Relaxed point defects in SbBiO4 (C2/c)

Each is one defect in a periodic cell, named by the atoms that it adds and removes. Nearby atoms may have rearranged, and its site needn't be the most stable one. Unless it was free, the lattice is the bulk crystal's, which may come from another functional.

O in place of one Bi atom (Bi9O41Sb10, charge +1), loosely relaxed in r2SCAN+rVV10:
60
Lattice="7.47 2.4522 -5.2816 -6.0058 7.3567 0.0251 4.5416 7.3567 5.2314" pbc="T T T"
Sb 4.408 6.176 -5.242
O 6.985 4.703 -3.878
O 4.713 2.119 -3.516
O 4.768 7.068 -3.523
O 7.659 5.657 -3.093
O 1.944 7.78 -2.862
Sb 3.78 3.639 -2.657
Sb 3.72 8.595 -2.678
O 5.522 9.356 -2.482
O -0.477 6.871 -2.423
O 5.531 4.404 -2.252
O 8.647 7.51 -1.777
O 2.687 5.096 -1.729
O 2.697 9.987 -1.7
Bi 0.362 8.651 -1.463
Bi 0.551 3.629 -1.342
Bi 6.36 10.975 -1.336
Bi 6.287 6.18 -1.207
O 4.062 7.554 -0.981
O 3.917 12.477 -1.004
O 4.019 2.709 -0.923
O -1.948 5.089 -0.875
O 1.249 1.942 -0.292
O 1.218 6.971 -0.244
O 7.192 9.314 -0.239
O 1.193 11.819 -0.185
O 7.158 14.212 -0.22
Sb 2.975 6.161 -0.045
Sb -3.005 8.56 0.003
Sb 8.99 8.557 -0.034
Sb 2.978 11.01 -0.022
O 4.778 5.382 0.218
O -1.179 7.89 0.173
O 4.78 10.254 0.172
O 4.754 15.091 0.157
O -1.076 2.909 0.327
O -3.921 6.993 0.829
O 1.972 4.679 0.874
O 8.097 11.982 0.876
O 1.955 14.43 0.872
O 1.949 9.61 0.952
Bi -0.361 6.225 1.242
Bi 5.595 8.584 1.314
Bi 5.59 13.469 1.31
Bi -0.336 11.066 1.355
O 3.303 7.166 1.644
O -2.788 9.565 1.73
O 3.305 12.029 1.67
O 6.496 10.286 2.337
O 0.475 7.837 2.435
O 0.479 12.701 2.487
Sb 2.329 3.731 2.591
Sb 2.284 8.571 2.63
Sb 2.27 13.46 2.611
O 4.075 9.352 2.823
O -1.935 11.873 2.835
O 1.288 14.957 3.492
O 1.345 10.04 3.603
Bi -1.119 13.539 4.085
O 2.555 7.481 4.266

O in place of one Bi atom (Bi9O41Sb10, charge -3), loosely relaxed in r2SCAN+rVV10:
60
Lattice="7.47 2.4522 -5.2816 -6.0058 7.3567 0.0251 4.5416 7.3567 5.2314" pbc="T T T"
Sb 4.457 6.152 -5.251
O 1.351 9.142 -3.701
O 4.69 7.038 -3.466
O 8.065 5.343 -2.952
O 1.965 7.937 -3.042
Sb 3.674 3.749 -2.676
Sb 3.853 8.648 -2.63
O -0.482 6.992 -2.458
O 5.63 9.392 -2.466
O 5.537 4.186 -2.425
O 2.766 5.315 -1.823
O 8.654 7.634 -1.783
Bi 6.445 5.947 -1.687
Bi 0.134 9.06 -1.747
O 2.81 10.042 -1.705
Bi 6.404 11.05 -1.335
O 10.009 9.967 -0.96
O 3.941 2.783 -0.934
Bi 0.325 3.474 -0.912
O -2.011 5.206 -0.901
O 4.036 7.698 -0.922
O 4.079 12.483 -0.917
O 1.275 7.054 -0.3
O 1.185 1.746 -0.17
O 7.185 9.388 -0.202
O 1.228 11.813 -0.237
O 7.16 14.199 -0.192
Sb 8.942 8.557 -0.055
Sb 3.01 6.229 -0.047
Sb -2.985 8.625 0.04
Sb 3.008 11.042 -0.019
O 4.793 5.447 0.14
O -1.122 8.033 0.109
O 4.626 14.921 0.073
O 4.826 10.324 0.227
O -1.319 2.886 0.301
O -3.647 6.932 0.824
O 7.924 7.104 0.847
O 7.953 11.986 0.816
O 2.04 4.717 0.86
O 2.03 9.656 0.974
Bi -0.276 6.347 1.08
Bi 5.448 13.347 1.321
Bi 5.654 8.65 1.373
Bi -0.427 11.234 1.378
O 3.304 7.207 1.68
O -2.657 9.628 1.739
O 3.308 12.131 1.666
O 9.078 9.433 1.753
O 0.506 7.853 2.421
O 6.419 10.366 2.441
O 0.449 12.812 2.515
Sb 2.276 3.731 2.626
Sb 2.29 8.617 2.646
Sb 2.242 13.553 2.623
O 4.06 9.387 2.884
O -1.983 11.941 2.868
O 1.23 10.062 3.541
O 1.321 15.063 3.494
Bi -1.153 13.599 4.354

O in place of one Bi atom (Bi9O41Sb10, charge -5), loosely relaxed in r2SCAN+rVV10:
60
Lattice="7.47 2.4522 -5.2816 -6.0058 7.3567 0.0251 4.5416 7.3567 5.2314" pbc="T T T"
O 1.106 9.892 -3.968
O 4.761 7.022 -3.474
O 8.045 5.353 -2.958
O 2.056 7.714 -2.796
Sb 3.65 3.711 -2.662
Sb 3.812 8.554 -2.624
O -0.458 6.977 -2.485
O 5.578 9.35 -2.462
O 5.483 4.244 -2.426
Bi 0.46 9.225 -2.139
O 2.74 5.245 -1.79
O 8.693 7.612 -1.781
Bi 6.449 5.956 -1.659
O 2.803 9.995 -1.696
Bi 6.332 11.004 -1.345
Bi 0.325 3.474 -0.959
O 9.928 10.001 -0.977
O 3.856 2.839 -0.891
O -1.978 5.209 -0.89
O 4.089 7.641 -0.891
O 4.049 12.453 -0.918
O 1.228 11.771 -0.279
O 1.23 1.746 -0.237
O 1.287 6.993 -0.245
O 7.154 9.331 -0.234
Sb 8.943 8.546 -0.062
O 7.202 14.313 -0.132
Sb -3.024 3.709 0.014
Sb 3.013 6.183 -0.03
Sb -2.927 8.615 0.014
Sb 3.005 11.033 0.002
O -1.111 8.016 0.128
O -1.328 2.875 0.243
O 4.807 5.438 0.172
O 4.794 10.242 0.204
O 4.674 15.016 0.158
O 2.05 4.649 0.848
O -3.692 6.932 0.836
O 7.943 11.999 0.834
O 1.939 14.427 0.84
O 2.022 9.629 0.965
Bi -0.305 6.337 1.051
Bi 5.642 8.585 1.367
Bi -0.431 11.219 1.429
Bi 5.626 13.437 1.375
O 3.283 7.187 1.686
O 8.986 9.42 1.741
O 3.307 12.049 1.692
O -2.702 9.523 1.765
O 0.461 7.845 2.421
O 6.385 10.345 2.395
O 0.531 12.772 2.464
Sb 2.252 8.599 2.626
Sb -3.716 11.045 2.638
Sb 2.293 13.533 2.606
O 4.045 9.34 2.885
O -1.981 11.837 2.871
O 1.202 10.063 3.53
O 1.345 15.039 3.482
Bi -1.165 14.011 4.759

O in place of one Bi atom (Bi9O41Sb10, charge -2, atomic moments summing to 0.9 μB), loosely relaxed in r2SCAN+rVV10:
60
Lattice="7.47 2.4522 -5.2816 -6.0058 7.3567 0.0251 4.5416 7.3567 5.2314" pbc="T T T"
O 6.162 4.068 -4.533
O 4.653 2.092 -3.482
O 4.726 7.079 -3.523
O 7.994 5.376 -2.903
O 1.95 7.811 -2.849
Sb 9.716 6.134 -2.666
Sb 3.792 3.679 -2.641
Sb 3.74 8.607 -2.647
O 5.551 9.363 -2.474
O -0.464 6.888 -2.397
O 5.536 4.342 -2.307
O 2.698 5.139 -1.726
O 8.722 7.608 -1.724
O 2.744 10.02 -1.682
Bi 6.477 6.035 -1.524
Bi 0.363 8.686 -1.457
Bi 6.362 11.015 -1.352
Bi 0.57 3.584 -1.216
O 3.997 2.715 -0.896
O -1.977 5.124 -0.868
O 4.027 7.634 -0.94
O 4.062 12.5 -0.905
O 1.264 1.931 -0.224
O 1.242 7 -0.23
O 7.213 9.371 -0.215
O 1.237 11.846 -0.165
O 7.146 14.236 -0.229
Sb 3.02 6.178 -0.04
Sb -2.995 8.583 0.04
Sb 8.996 8.573 -0.019
Sb 3.01 11.052 -0.008
Sb 8.938 13.528 -0.026
O 4.807 5.443 0.202
O -1.162 7.879 0.166
O 4.811 10.274 0.194
O 4.782 15.15 0.225
O -1.22 2.894 0.287
O 2.005 4.72 0.886
O -3.885 7.002 0.862
O 1.994 9.619 0.936
O 7.976 12.037 0.895
O 1.984 14.451 0.903
Bi -0.317 6.227 1.237
Bi 5.645 8.599 1.297
Bi -0.422 11.15 1.307
Bi 5.612 13.47 1.334
O 3.318 7.188 1.658
O 3.304 12.043 1.71
O -2.669 9.587 1.755
O 0.484 7.847 2.412
O 6.504 10.297 2.38
O 0.472 12.72 2.508
Sb 2.292 8.601 2.61
Sb 2.269 13.486 2.629
O 4.083 9.367 2.842
O -1.99 11.885 2.847
O 1.302 14.965 3.524
O 1.276 10.02 3.582
Bi -1.169 13.55 4.065
O 2.556 7.467 4.216

O in place of one Bi atom (Bi9O41Sb10, charge -4, atomic moments summing to 0.8 μB), loosely relaxed in r2SCAN+rVV10:
60
Lattice="7.47 2.4522 -5.2816 -6.0058 7.3567 0.0251 4.5416 7.3567 5.2314" pbc="T T T"
Sb 4.461 6.15 -5.256
O 1.206 9.69 -3.907
O 4.726 7.031 -3.476
O 8.056 5.347 -2.956
O 1.994 7.813 -2.891
Sb 3.668 3.721 -2.662
Sb 3.794 8.585 -2.633
O -0.466 6.98 -2.464
O 5.567 9.38 -2.478
O 5.523 4.201 -2.433
Bi 0.353 9.096 -1.938
O 2.75 5.273 -1.809
O 8.679 7.615 -1.77
Bi 6.446 5.949 -1.675
O 2.772 10.003 -1.686
Bi 6.347 11.019 -1.343
O 9.988 9.979 -0.965
O 3.872 2.827 -0.901
Bi 0.332 3.47 -0.944
O -1.992 5.205 -0.891
O 4.062 7.663 -0.912
O 4.064 12.462 -0.923
O 1.278 7.031 -0.275
O 1.225 11.799 -0.251
O 1.197 1.731 -0.215
O 7.174 9.356 -0.223
O 7.188 14.261 -0.158
Sb 8.949 8.547 -0.056
Sb 3.009 6.207 -0.042
Sb -2.959 8.621 0.021
Sb 3.004 11.043 -0.003
O -1.122 8.029 0.118
O 4.676 14.987 0.141
O 4.796 5.441 0.153
O 4.802 10.269 0.206
O -1.313 2.872 0.271
O -3.701 6.924 0.814
O 7.955 11.994 0.833
O 2.038 4.69 0.855
O 1.938 14.442 0.859
O 2.019 9.648 0.976
Bi -0.302 6.348 1.06
Bi 5.651 8.61 1.363
Bi -0.436 11.231 1.411
Bi 5.592 13.413 1.388
O 3.291 7.199 1.679
O 9.046 9.423 1.749
O -2.69 9.571 1.75
O 3.312 12.086 1.684
O 0.484 7.839 2.431
O 6.405 10.351 2.404
O 0.491 12.793 2.497
Sb 2.285 3.711 2.62
Sb 2.27 8.607 2.636
Sb 2.272 13.537 2.614
O 4.053 9.36 2.879
O -1.986 11.895 2.877
O 1.22 10.058 3.543
O 1.334 15.048 3.483
Bi -1.131 13.787 4.545

O in place of one Sb atom (Bi10O41Sb9, charge +1, atomic moments summing to 3.4 μB), loosely relaxed in r2SCAN+rVV10:
60
Lattice="7.47 2.4522 -5.2816 -6.0058 7.3567 0.0251 4.5416 7.3567 5.2314" pbc="T T T"
Sb 4.515 6.066 -5.264
O 3.044 9.317 -4.366
Bi 7.084 3.703 -3.789
O 4.772 7.153 -3.604
O 4.827 2.237 -3.525
O 1.917 7.797 -2.855
O 7.924 5.444 -2.79
Sb 3.773 3.711 -2.619
Sb 9.683 6.258 -2.6
Sb 3.711 8.549 -2.617
O 5.518 4.632 -2.525
O -0.443 6.827 -2.502
O 5.448 9.441 -2.536
O 2.707 10.061 -1.766
O 2.734 5.131 -1.705
O 8.693 7.673 -1.711
O -3.171 7.405 -1.565
Bi 0.25 3.73 -1.373
Bi 6.393 6.194 -1.267
Bi 0.146 8.48 -1.291
Bi 6.437 11.002 -1.34
O -1.863 4.974 -0.989
O 4.04 12.46 -0.99
O 4.022 7.595 -0.926
O -1.499 10.183 -0.947
O 7.258 14.181 -0.287
O 1.203 6.872 -0.223
O 7.235 9.371 -0.194
O 1.225 11.818 -0.215
O 1.327 2.065 0.021
Sb 2.997 6.13 0.004
O -1.345 7.685 0.013
Sb 9.048 8.62 -0.006
Sb 3.013 11 -0.05
O 4.822 15.149 0.125
O -1.13 2.86 0.196
O 4.811 5.403 0.2
O 4.82 10.256 0.175
O -3.356 9.256 0.28
O 2.004 4.651 0.907
O 2.003 9.573 0.903
O 8.011 11.985 0.876
O 2.009 14.503 0.919
Bi -0.486 6.193 1.233
Bi -0.352 11.037 1.227
Bi 5.668 13.497 1.22
Bi 5.661 8.639 1.317
O -2.975 9.513 1.583
O 3.29 7.115 1.71
O 3.348 11.985 1.662
O 0.442 7.834 2.369
O 0.509 12.666 2.389
O 6.57 10.189 2.53
Sb 2.268 8.557 2.608
Sb 2.304 13.413 2.575
O 4.087 9.336 2.84
O -1.937 11.722 2.807
O 1.266 9.997 3.543
Bi -0.999 13.436 3.943
O 2.552 7.611 4.338

O in place of one Sb atom (Bi10O41Sb9, charge +3, atomic moments summing to 1.7 μB), loosely relaxed in r2SCAN+rVV10:
60
Lattice="7.47 2.4522 -5.2816 -6.0058 7.3567 0.0251 4.5416 7.3567 5.2314" pbc="T T T"
O 3.054 9.408 -4.293
Bi 7.07 3.726 -3.911
O 4.806 2.198 -3.554
O 4.737 7.135 -3.567
O 7.92 5.36 -2.775
O 1.846 7.776 -2.844
Sb 3.774 3.679 -2.696
Sb 9.652 6.223 -2.619
Sb 3.696 8.518 -2.591
O 5.366 9.535 -2.572
O 5.528 4.579 -2.505
O -0.482 6.897 -2.493
O 2.788 5.038 -1.659
O 8.643 7.636 -1.731
O 2.469 9.896 -1.65
Bi 0.25 3.764 -1.41
Bi 0.396 8.429 -1.323
Bi 6.42 11.005 -1.277
Bi 6.448 6.18 -1.212
O -0.937 10.242 -1.099
O 4.026 12.371 -1.031
O -1.919 5.126 -0.925
O 4.018 7.562 -0.913
O 10.045 10.039 -0.919
O 1.27 6.864 -0.222
O 7.195 9.333 -0.185
O 7.212 14.22 -0.234
O 1.252 11.829 -0.127
O 1.329 2.117 -0.045
Sb -2.983 3.676 0.004
Sb 3.057 6.069 0.038
Sb 9.004 8.594 -0.031
Sb 3 10.973 0
O -1.072 8.026 0.069
O -3.34 9.426 0.143
O 4.763 15.099 0.102
O -1.142 2.941 0.193
O 4.842 5.327 0.213
O 4.789 10.221 0.192
O 8.012 11.998 0.85
O 1.94 4.672 0.921
O 1.961 9.547 0.938
O 2.006 14.432 0.864
Bi -0.499 6.312 1.236
Bi 5.599 13.458 1.166
Bi -0.292 10.97 1.284
Bi 5.653 8.586 1.366
O -2.951 9.554 1.444
O 3.311 7.1 1.733
O 3.362 11.985 1.712
O 0.494 12.655 2.439
O 0.47 7.802 2.476
O 6.583 10.162 2.546
Sb 2.28 8.555 2.649
Sb 2.277 13.429 2.569
O -1.972 11.678 2.811
O 4.096 9.327 2.866
O 1.289 10.042 3.54
O 1.091 14.794 3.451
Bi -1.123 13.403 3.905

O in place of one Sb atom (Bi10O41Sb9, charge -1, atomic moments summing to 1.7 μB), loosely relaxed in r2SCAN+rVV10:
60
Lattice="7.47 2.4522 -5.2816 -6.0058 7.3567 0.0251 4.5416 7.3567 5.2314" pbc="T T T"
Sb 4.483 6.115 -5.261
O 3.231 9.535 -4.47
Bi 6.952 3.689 -3.86
O 4.751 7.201 -3.607
O 4.733 2.239 -3.537
O 1.971 7.86 -2.873
O 7.996 5.346 -2.849
Sb 3.732 8.561 -2.557
Sb 3.768 13.499 -2.593
Sb 3.746 3.731 -2.55
O 5.518 4.64 -2.537
O -0.515 6.866 -2.487
O 5.49 9.389 -2.475
O 8.768 7.638 -1.778
O 2.799 10.123 -1.791
O 2.708 5.214 -1.744
Bi 0.168 3.805 -1.496
Bi 6.324 11.062 -1.384
Bi 6.501 6.141 -1.276
Bi 0.07 8.556 -1.245
O -1.939 5.088 -0.96
O 4.022 7.616 -0.879
O -1.715 10.212 -0.883
O 3.968 12.581 -0.796
O 7.262 14.302 -0.266
O 1.21 6.87 -0.211
O 7.225 9.334 -0.225
O 1.211 11.753 -0.235
O 1.27 1.69 -0.142
Sb 9.036 8.603 -0.055
Sb 2.978 6.135 0.005
Sb 3.007 11.006 -0.016
O -1.14 2.927 0.181
O 4.804 5.436 0.174
O -1.237 7.754 0.158
O 4.812 10.276 0.184
O 4.847 15.262 0.169
O -3.699 8.354 0.39
O 2.069 14.378 0.764
O 2.082 4.575 0.882
O 2.022 9.535 0.885
O 8.014 12.041 0.909
Bi -0.65 10.945 1.125
Bi -0.415 6.212 1.249
Bi 5.698 13.601 1.239
Bi 5.725 8.631 1.323
O 3.268 7.104 1.742
O 3.325 11.908 1.776
O -2.481 9.644 2.024
O 0.486 12.604 2.347
O 0.452 7.844 2.434
O 6.493 10.293 2.462
Sb 2.248 13.43 2.529
Sb 2.257 8.583 2.615
O 4.083 9.333 2.849
O -1.927 11.875 2.83
O 1.097 14.841 3.244
O 1.287 10.049 3.546
Bi -1.011 13.511 3.841
O 2.537 7.654 4.361

O in place of one Sb atom (Bi10O41Sb9, charge -3), loosely relaxed in r2SCAN+rVV10:
60
Lattice="7.47 2.4522 -5.2816 -6.0058 7.3567 0.0251 4.5416 7.3567 5.2314" pbc="T T T"
Sb 4.526 6.058 -5.249
O 3.03 9.368 -4.391
Bi 7.247 3.679 -3.817
O 4.77 7.149 -3.607
O 4.782 2.187 -3.526
O 7.923 5.49 -2.829
O 1.943 7.589 -2.703
Sb 3.639 8.559 -2.74
Sb 3.844 3.705 -2.569
O 5.532 4.707 -2.612
O 5.437 9.395 -2.498
O -0.548 6.84 -2.447
O 8.784 7.676 -1.757
O 2.69 10.047 -1.762
O 2.741 5.117 -1.698
Bi 0.394 3.692 -1.279
Bi 6.382 6.202 -1.334
Bi 0.127 8.557 -1.29
Bi 6.371 10.953 -1.312
O 4.027 7.615 -0.992
O 4.02 12.444 -0.998
O -2.007 5.102 -0.938
O -1.475 10.282 -0.932
O 1.202 11.789 -0.266
O 1.222 6.899 -0.186
O 7.255 9.341 -0.187
O 7.245 14.116 -0.242
O 1.199 2.001 -0.117
Sb 3.006 6.188 -0.038
Sb 9.08 8.591 -0.027
Sb 3.004 10.998 -0.036
O -1.13 2.884 0.18
O 4.83 5.474 0.201
O -1.174 7.908 0.22
O -3.382 9.384 0.241
O 4.814 10.261 0.215
O 4.837 15.138 0.195
O 2.046 14.416 0.786
O 2.05 4.669 0.866
O 2.009 9.561 0.925
O 8.028 11.962 0.899
Bi -0.475 10.986 1.137
Bi -0.469 6.268 1.212
Bi 5.626 13.479 1.3
Bi 5.766 8.555 1.439
O 3.322 7.141 1.696
O -3.216 9.401 1.667
O 3.278 11.999 1.66
O 0.498 12.501 2.39
O 0.512 7.77 2.488
O 6.58 10.243 2.509
Sb 2.266 3.767 2.619
Sb 2.308 8.558 2.636
Sb 2.202 13.438 2.556
O -1.912 11.698 2.796
O 4.127 9.337 2.861
O 1.049 14.832 3.272
O 1.308 9.979 3.569
Bi -0.795 13.498 4.067
O 2.614 7.603 4.369

O in place of one Sb atom (Bi10O41Sb9, charge -5), loosely relaxed in r2SCAN+rVV10:
60
Lattice="7.47 2.4522 -5.2816 -6.0058 7.3567 0.0251 4.5416 7.3567 5.2314" pbc="T T T"
O 3.105 9.411 -4.38
Bi 7.39 3.693 -4.037
O 4.695 7.13 -3.577
O 4.688 2.153 -3.514
O 7.986 5.42 -2.84
O 1.846 7.672 -2.748
Sb 3.599 8.568 -2.727
Sb 3.797 3.72 -2.595
O 5.534 4.605 -2.59
Sb 3.769 13.55 -2.576
O -0.615 6.837 -2.52
O 5.434 9.345 -2.499
O 8.717 7.649 -1.769
O 2.695 10.093 -1.768
O 2.702 5.16 -1.724
Bi 0.037 8.596 -1.4
Bi 6.24 11.017 -1.437
Bi 6.388 6.098 -1.348
Bi 0.461 3.616 -1.208
O 3.926 7.656 -0.981
O 4.297 2.874 -0.934
O -2.16 5.182 -0.933
O 3.913 12.595 -0.787
O 1.118 6.894 -0.26
O 1.136 11.744 -0.263
O 1.216 2.006 -0.198
O 7.206 9.375 -0.194
O 7.168 14.149 -0.247
O -1.571 7.608 -0.115
Sb 9.013 8.612 -0.063
Sb 2.929 6.211 -0.045
Sb 2.938 11.013 -0.007
Sb 9.001 13.461 -0.037
O 4.736 5.479 0.149
O -1.21 2.97 0.196
O 4.763 10.293 0.157
O 4.786 15.193 0.207
O 1.992 14.396 0.732
O -0.691 8.469 0.802
O 1.993 4.703 0.901
O 1.986 9.526 0.91
O 8.002 11.998 0.891
Bi -0.779 10.948 1.181
Bi -0.423 6.268 1.253
Bi 5.529 13.484 1.27
Bi 5.759 8.587 1.384
O 3.252 7.166 1.667
O 3.174 11.955 1.713
O -2.631 9.67 2.009
O 6.521 10.311 2.413
O 0.402 12.554 2.391
Sb 2.118 13.44 2.521
Sb 2.288 8.59 2.647
O 0.587 7.639 2.674
O 4.084 9.366 2.806
O -2.004 12.021 2.847
O 1.03 14.917 3.171
O 1.253 10.01 3.547
Bi -0.826 13.555 4.028
O 2.626 7.632 4.392

O in place of one Sb atom (Bi10O41Sb9, charge +2, atomic moments summing to 0.8 μB), loosely relaxed in r2SCAN+rVV10:
60
Lattice="7.47 2.4522 -5.2816 -6.0058 7.3567 0.0251 4.5416 7.3567 5.2314" pbc="T T T"
O 3.126 9.342 -4.363
Bi 7.059 3.717 -3.875
O 4.794 2.228 -3.523
O 4.771 7.109 -3.548
O 7.915 5.41 -2.807
O 1.921 7.811 -2.846
Sb 3.723 3.719 -2.658
Sb 9.679 6.215 -2.614
Sb 3.736 8.553 -2.602
O 5.479 9.435 -2.527
O 5.541 4.48 -2.439
O -0.458 6.833 -2.449
O 2.701 10.04 -1.75
O 2.737 5.184 -1.743
O 8.706 7.671 -1.742
Bi 0.209 3.798 -1.477
Bi 6.372 6.147 -1.27
Bi 0.307 8.497 -1.309
Bi 6.422 10.998 -1.301
O 4.036 12.442 -0.985
O -1.928 5.127 -0.926
O 4.026 7.607 -0.892
O 10.005 10.077 -0.922
O -1.712 10.23 -0.89
O 7.242 14.218 -0.269
O 1.203 6.855 -0.185
O 7.218 9.337 -0.196
O 1.243 11.822 -0.171
O 1.436 2.127 -0.022
Sb -2.967 3.669 0.013
Sb 3.011 6.119 0.006
O -1.339 7.571 0.014
Sb 9.033 8.608 -0.01
Sb 3.016 10.989 -0.042
O 4.802 15.144 0.132
O -1.13 2.933 0.185
O 4.823 5.385 0.215
O 4.823 10.255 0.195
O -3.307 9.213 0.261
O 8.022 12.006 0.849
O 2.008 4.646 0.912
O 2.02 9.555 0.908
O 2.02 14.442 0.867
Bi 5.701 13.519 1.231
Bi 5.651 8.619 1.337
Bi -0.316 11.024 1.27
Bi -0.365 6.115 1.358
O -2.923 9.487 1.554
O 3.287 7.092 1.736
O 3.348 11.937 1.729
O 0.438 7.859 2.373
O 0.511 12.638 2.421
O 6.498 10.266 2.466
Sb 2.272 8.564 2.619
Sb 2.294 13.422 2.557
O -1.935 11.673 2.812
O 4.1 9.312 2.869
O 1.256 14.941 3.349
O 1.301 10.045 3.532
Bi -1.087 13.426 3.893

O in place of one Sb atom (Bi10O41Sb9, charge +4, atomic moments summing to 2.5 μB), loosely relaxed in r2SCAN+rVV10:
60
Lattice="7.47 2.4522 -5.2816 -6.0058 7.3567 0.0251 4.5416 7.3567 5.2314" pbc="T T T"
O 3.031 9.379 -4.309
Bi 7.039 3.707 -3.934
O 4.834 2.24 -3.583
O 4.747 7.12 -3.562
O 7.903 5.354 -2.792
O 1.852 7.77 -2.847
Sb 3.767 3.68 -2.705
Sb 9.635 6.202 -2.633
Sb 3.703 8.517 -2.611
O 5.364 9.546 -2.592
O 5.513 4.59 -2.512
O -0.512 6.957 -2.467
O 8.649 7.61 -1.708
O 2.776 5.014 -1.643
O 2.451 9.874 -1.627
Bi 0.314 3.734 -1.39
Bi 6.435 6.199 -1.268
Bi 0.462 8.461 -1.316
Bi 6.427 11.009 -1.285
O -0.914 10.268 -1.118
O 4.022 12.369 -1.044
O -1.937 5.165 -0.903
O 4.025 7.564 -0.923
O 1.283 6.867 -0.227
O 7.199 9.342 -0.188
O 7.195 14.189 -0.232
O 1.25 11.859 -0.139
O 1.336 2.107 -0.037
Sb -2.979 3.678 0.004
Sb 3.058 6.073 0.034
Sb 9.001 8.589 -0.024
Sb 2.998 10.996 0.003
O -3.335 9.376 0.146
O 4.762 15.079 0.108
O -1.145 2.935 0.177
O 4.854 5.354 0.214
O -0.968 8.157 0.15
O 4.785 10.235 0.189
O 1.932 4.681 0.924
O 7.991 12.008 0.853
O 1.979 14.476 0.914
O 1.934 9.573 0.951
Bi -0.49 6.345 1.216
Bi -0.285 10.974 1.214
Bi 5.579 13.446 1.209
Bi 5.642 8.568 1.34
O -2.94 9.555 1.426
O 3.326 7.097 1.736
O 3.352 12.025 1.705
O 0.501 7.766 2.514
O 0.483 12.62 2.463
O 6.608 10.109 2.571
Sb 2.264 13.447 2.592
Sb 2.295 8.558 2.657
O 4.104 9.334 2.848
O -1.961 11.642 2.773
O 0.925 14.729 3.453
O 1.288 10.025 3.553
Bi -1.133 13.343 3.908
O 2.632 7.563 4.364

O in place of one Sb atom (Bi10O41Sb9, charge -2, atomic moments summing to 0.9 μB), loosely relaxed in r2SCAN+rVV10:
60
Lattice="7.47 2.4522 -5.2816 -6.0058 7.3567 0.0251 4.5416 7.3567 5.2314" pbc="T T T"
Sb 4.538 6.065 -5.256
O 3.069 9.376 -4.405
Bi 7.208 3.673 -3.815
O 4.769 7.121 -3.587
O 4.769 2.186 -3.51
O 7.946 5.463 -2.829
O 1.914 7.645 -2.712
Sb 3.641 8.558 -2.734
Sb 3.794 3.704 -2.596
O 5.553 4.599 -2.53
O 5.428 9.408 -2.501
O -0.535 6.848 -2.448
O 8.769 7.696 -1.762
O 2.69 10.068 -1.784
O 2.731 5.148 -1.729
Bi 0.319 3.738 -1.365
Bi 6.383 6.193 -1.322
Bi 0.13 8.544 -1.271
Bi 6.371 10.956 -1.3
O 4.023 7.615 -0.989
O 4.023 12.442 -1.017
O -1.971 5.093 -0.946
O 10.062 10.07 -0.904
O -1.662 10.256 -0.895
O 1.213 6.895 -0.189
O 7.245 9.334 -0.185
O 1.212 11.801 -0.242
O 7.262 14.136 -0.236
O 1.285 2.074 -0.078
Sb 3.005 6.183 -0.042
Sb 9.073 8.596 -0.021
Sb 3.006 10.999 -0.042
O -1.102 2.895 0.192
O 4.832 5.463 0.198
O -1.198 7.876 0.205
O -3.35 9.201 0.246
O 4.805 10.251 0.21
O 4.836 15.152 0.182
O 2.051 14.405 0.778
O 2.068 4.651 0.858
O 2.013 9.56 0.919
O 8.055 11.962 0.882
Bi -0.474 6.258 1.227
Bi -0.445 11.007 1.188
Bi 5.636 13.505 1.29
Bi 5.745 8.546 1.417
O -3.087 9.438 1.601
O 3.311 7.131 1.696
O 3.295 11.993 1.675
O 0.505 12.514 2.414
O 0.495 7.788 2.478
O 6.533 10.265 2.47
Sb 2.255 3.797 2.632
Sb 2.298 8.551 2.631
Sb 2.212 13.455 2.554
O -1.909 11.664 2.802
O 4.123 9.319 2.874
O 1.06 14.845 3.278
O 1.322 9.995 3.56
Bi -0.772 13.528 4.09

O in place of one Sb atom (Bi10O41Sb9, charge -4, atomic moments summing to 0.9 μB), loosely relaxed in r2SCAN+rVV10:
60
Lattice="7.47 2.4522 -5.2816 -6.0058 7.3567 0.0251 4.5416 7.3567 5.2314" pbc="T T T"
O 3.109 9.418 -4.386
Bi 7.417 3.723 -4.04
O 4.685 7.108 -3.577
O 4.731 2.163 -3.507
O 7.989 5.45 -2.831
O 1.829 7.712 -2.742
Sb 3.62 8.566 -2.734
Sb 3.798 3.724 -2.593
O 5.531 4.613 -2.583
Sb 3.783 13.545 -2.555
O -0.605 6.853 -2.495
O 5.469 9.292 -2.501
O 8.714 7.685 -1.796
O 2.703 10.102 -1.785
O 2.672 5.165 -1.723
Bi 6.2 11.009 -1.466
Bi 0.073 8.612 -1.448
Bi 0.426 3.61 -1.266
Bi 6.355 6.089 -1.332
O 3.906 7.653 -0.984
O -2.162 5.179 -0.94
O -1.692 10.21 -0.929
O 3.915 12.61 -0.772
O 1.138 11.759 -0.253
O 7.179 14.17 -0.251
O 1.225 2.041 -0.208
O 1.061 6.892 -0.181
O 7.225 9.38 -0.216
Sb 2.903 6.22 -0.055
Sb 9.023 8.626 -0.052
Sb 2.938 11.013 -0.011
Sb 9 13.451 -0.046
O 4.711 5.468 0.147
O -1.464 7.477 0.056
O 4.758 10.289 0.14
O -1.208 2.979 0.181
O 4.785 15.199 0.198
O 2.005 14.414 0.742
O -0.985 8.495 0.809
O 1.965 4.721 0.926
O 1.958 9.535 0.886
O 7.998 11.996 0.892
Bi -0.714 11.027 1.217
Bi 5.548 13.499 1.251
Bi -0.232 5.997 1.436
Bi 5.783 8.582 1.364
O 3.239 7.159 1.655
O 3.186 11.958 1.712
O -2.641 9.642 2.042
O 6.531 10.293 2.406
O 0.399 12.602 2.367
O 0.533 7.69 2.516
Sb 2.141 13.445 2.522
Sb 2.282 8.593 2.616
O 4.083 9.355 2.774
O -1.992 12.013 2.845
O 1.055 14.913 3.2
O 1.244 10.005 3.526
Bi -0.799 13.591 4.048
O 2.586 7.634 4.349
